Relaxed point defects in Ga2O3 (C2/m)

Each is one defect in a periodic cell, named by the atoms that it adds and removes. Nearby atoms may have rearranged, and its site needn't be the most stable one. Unless it was free, the lattice is the bulk crystal's, which may come from another functional.

One interstitial Cl atom (ClGa32O48, charge -1), loosely relaxed in r2SCAN:
81
Lattice="7.5162 1.5195 -5.6376 -6.1277 7.5977 -0.0024 4.7393 7.5977 5.6424" pbc="T T T"
O 3.42 6.087 -5.257
Ga 5.277 3.043 -4.591
Ga 5.299 6.095 -4.594
O 7.166 3.005 -4.341
O 1.06 7.568 -4.333
Ga 8.169 4.523 -4.002
Ga 2.07 6.076 -3.968
Ga 2.046 9.088 -3.977
O 4.892 1.504 -3.475
O 4.944 4.581 -3.444
O 4.993 7.665 -3.443
Cl 3.802 10.672 -3.252
O 2.59 3.014 -2.231
O 2.549 6.069 -2.202
O 8.669 7.597 -2.205
O 8.306 4.64 -2.148
O 2.29 9 -2.141
Ga 5.457 4.571 -1.677
Ga -0.768 6.019 -1.706
Ga -0.758 9.072 -1.712
Ga 5.35 7.638 -1.64
Ga 5.526 10.655 -1.636
O 0.209 7.536 -1.5
O 0.215 10.59 -1.464
O 0.279 4.543 -1.418
O 6.327 6.14 -1.304
O 6.415 9.09 -1.261
O 6.426 12.218 -1.266
Ga 2.209 4.532 -1.074
Ga 8.334 9.131 -1.065
Ga 2.173 1.52 -1.025
Ga 8.252 6.12 -1.01
Ga 2.08 7.551 -0.971
Ga 2.098 10.613 -1.011
O 4.105 4.562 -0.383
O -2.059 6.057 -0.367
O 10.192 9.113 -0.374
O 4.077 10.64 -0.368
O 4.064 13.685 -0.394
O 4.027 7.623 -0.344
O -2.053 9.106 -0.331
O 1.992 3.092 0.267
O 2.079 6.013 0.338
O -4.138 7.538 0.295
O 8.143 7.613 0.357
O 1.966 9.127 0.39
O 8.144 10.648 0.357
O 2.065 12.203 0.352
Ga 3.947 6.074 1.019
Ga -2.031 7.582 1.006
Ga 3.838 9.121 1.046
Ga -2.039 10.664 0.993
Ga 3.916 12.143 1.007
Ga 3.898 15.182 1.027
O -0.112 7.439 1.076
O -0.129 10.827 1.118
O -0.317 4.537 1.333
O 5.833 6.132 1.411
O 5.771 9.143 1.4
O 5.804 12.157 1.401
Ga 0.763 5.989 1.653
Ga 6.812 7.659 1.672
Ga 0.514 9.133 1.689
Ga 6.805 10.639 1.659
Ga 0.783 12.258 1.684
O 3.595 4.516 2.182
O 3.528 7.574 2.195
O -1.368 9.114 2.19
O 3.523 10.647 2.2
O 3.505 13.653 2.164
O 1.175 9.135 3.437
O 1.2 15.219 3.429
O 1.173 12.188 3.465
Ga 4.008 7.602 3.963
Ga 4.016 10.626 3.963
Ga -2.105 12.174 3.967
O 5.016 9.112 4.228
O -1.11 13.688 4.221
Ga 0.826 10.652 4.6
Ga 0.786 13.704 4.613
O 2.689 10.639 5.277

One interstitial Cl atom (ClGa32O48, charge +1), loosely relaxed in r2SCAN:
81
Lattice="7.5162 1.5195 -5.6376 -6.1277 7.5977 -0.0024 4.7393 7.5977 5.6424" pbc="T T T"
O 3.412 6.084 -5.3
Ga 5.266 3.004 -4.615
Ga 5.255 6.09 -4.608
O 7.169 2.99 -4.328
O 1.075 7.583 -4.301
Ga 2.067 6.067 -4.005
Ga 2.068 9.096 -3.967
O 4.909 1.488 -3.464
O 4.964 4.548 -3.475
O 4.91 7.613 -3.451
Cl 3.772 11.377 -2.839
O 8.294 4.575 -2.274
O 2.612 3.033 -2.227
O 2.554 6.08 -2.238
O 8.72 7.562 -2.227
O 2.444 9.077 -2.169
Ga 5.457 4.545 -1.717
Ga -0.73 6.034 -1.701
Ga 5.375 7.58 -1.682
Ga -0.752 9.065 -1.701
O 0.288 4.532 -1.414
O 6.394 6.087 -1.385
O 0.246 7.555 -1.393
O 0.221 10.581 -1.366
Ga 5.599 10.599 -1.409
O 6.466 9.025 -1.327
O 6.46 12.191 -1.341
Ga 2.199 1.53 -1.058
Ga 2.209 4.567 -1.101
Ga 8.371 9.084 -1.068
Ga 8.284 6.115 -1.018
Ga 2.155 7.559 -1.039
Ga 2.078 10.536 -0.933
O 4.111 4.592 -0.425
O -2.061 6.076 -0.384
O 4.067 7.604 -0.363
O 10.214 9.095 -0.377
O 4.071 13.623 -0.425
O -2.047 9.128 -0.342
O 4.093 10.573 -0.286
O 2.022 3.087 0.258
O 2.048 6.056 0.325
O 8.176 7.581 0.349
O 8.145 10.627 0.33
O 2.035 12.135 0.306
O -4.082 7.639 0.389
O 2.001 9.071 0.387
Ga -2.085 10.73 0.891
Ga 3.96 6.106 1.001
Ga -2.166 7.541 0.98
Ga 3.917 12.131 1.027
Ga 3.922 15.172 1.021
Ga 3.9 9.095 1.072
O -0.356 4.625 1.298
O -0.275 7.566 1.339
O -0.231 10.68 1.325
Ga 0.523 3.056 1.393
O 5.869 6.108 1.353
O 5.823 9.129 1.382
O 5.821 12.134 1.359
Ga 0.738 6.071 1.643
Ga 6.844 7.626 1.665
Ga 0.651 9.113 1.677
Ga 6.842 10.634 1.671
Ga 0.739 12.196 1.662
O 3.672 4.588 2.132
O 3.557 7.581 2.203
O -2.152 9.071 2.241
O 3.499 10.629 2.195
O 3.541 13.649 2.164
O 1.14 9.106 3.437
O 1.202 12.171 3.428
O 1.182 15.207 3.442
Ga 4.013 10.622 3.939
Ga -2.081 12.163 3.928
Ga 4.046 7.594 3.969
O 5.034 9.122 4.251
O -1.087 13.677 4.261
Ga 0.847 10.651 4.576
Ga 0.806 13.682 4.582
O 2.705 10.625 5.274

One interstitial Cl atom (ClGa32O48, atomic moments summing to 0.9 μB), loosely relaxed in r2SCAN:
81
Lattice="7.5162 1.5195 -5.6376 -6.1277 7.5977 -0.0024 4.7393 7.5977 5.6424" pbc="T T T"
O 3.423 6.082 -5.279
Ga 5.275 3.016 -4.618
Ga 5.28 6.075 -4.602
O 7.18 2.977 -4.34
O 1.075 7.582 -4.318
Ga 2.071 6.072 -3.991
Ga 2.077 9.088 -3.956
O 4.899 1.491 -3.487
O 4.993 4.55 -3.457
O 4.959 7.616 -3.448
Cl 3.831 11.251 -2.956
O 2.609 3.027 -2.244
O 8.07 4.614 -2.193
O 2.564 6.086 -2.229
O 8.675 7.569 -2.217
O 2.441 9.062 -2.157
Ga 5.512 4.551 -1.699
Ga -0.733 6.027 -1.715
Ga 5.342 7.615 -1.661
Ga -0.778 9.058 -1.721
O 0.244 7.554 -1.487
Ga 5.562 10.615 -1.516
O 0.3 4.543 -1.437
O 0.2 10.546 -1.363
O 6.329 6.138 -1.276
O 6.433 9.043 -1.258
O 6.443 12.203 -1.325
Ga 2.229 4.553 -1.104
Ga 8.344 9.101 -1.069
Ga 2.193 1.541 -1.041
Ga 8.248 6.116 -1.006
Ga 2.123 7.565 -1.007
Ga 2.074 10.57 -0.954
O 4.125 4.577 -0.415
O -2.054 6.058 -0.391
O -2.056 9.121 -0.351
O 10.2 9.101 -0.39
O 4.058 13.642 -0.433
O 4.038 7.626 -0.343
O 4.085 10.594 -0.304
O 1.998 3.097 0.253
O 2.077 6.034 0.314
O 8.145 10.638 0.342
O 2.041 12.163 0.337
O -4.062 7.617 0.404
O 8.162 7.594 0.358
O 1.961 9.105 0.391
Ga -2.085 10.715 0.92
Ga 3.97 6.107 0.996
Ga -2.101 7.527 0.97
Ga 3.916 12.128 1.014
Ga 3.916 15.17 1.01
O -0.17 7.469 1.135
Ga 3.855 9.115 1.069
O -0.33 4.591 1.277
O -0.209 10.756 1.265
O 5.857 6.123 1.415
O 5.792 9.13 1.415
O 5.814 12.151 1.366
Ga 0.565 3.033 1.518
Ga 0.779 6.017 1.638
Ga 6.834 7.647 1.681
Ga 0.51 9.103 1.67
Ga 6.814 10.636 1.655
Ga 0.763 12.226 1.685
O 3.637 4.592 2.142
O 3.538 7.582 2.203
O -1.679 8.976 2.181
O 3.506 10.642 2.212
O 3.527 13.649 2.153
O 1.098 9.105 3.415
O 1.192 12.177 3.456
O 1.191 15.215 3.457
Ga -2.089 12.172 3.933
Ga 4.038 7.597 3.964
Ga 4.032 10.627 3.956
O 5.035 9.114 4.25
O -1.09 13.683 4.265
Ga 0.834 10.641 4.579
Ga 0.802 13.692 4.608
O 2.697 10.619 5.262
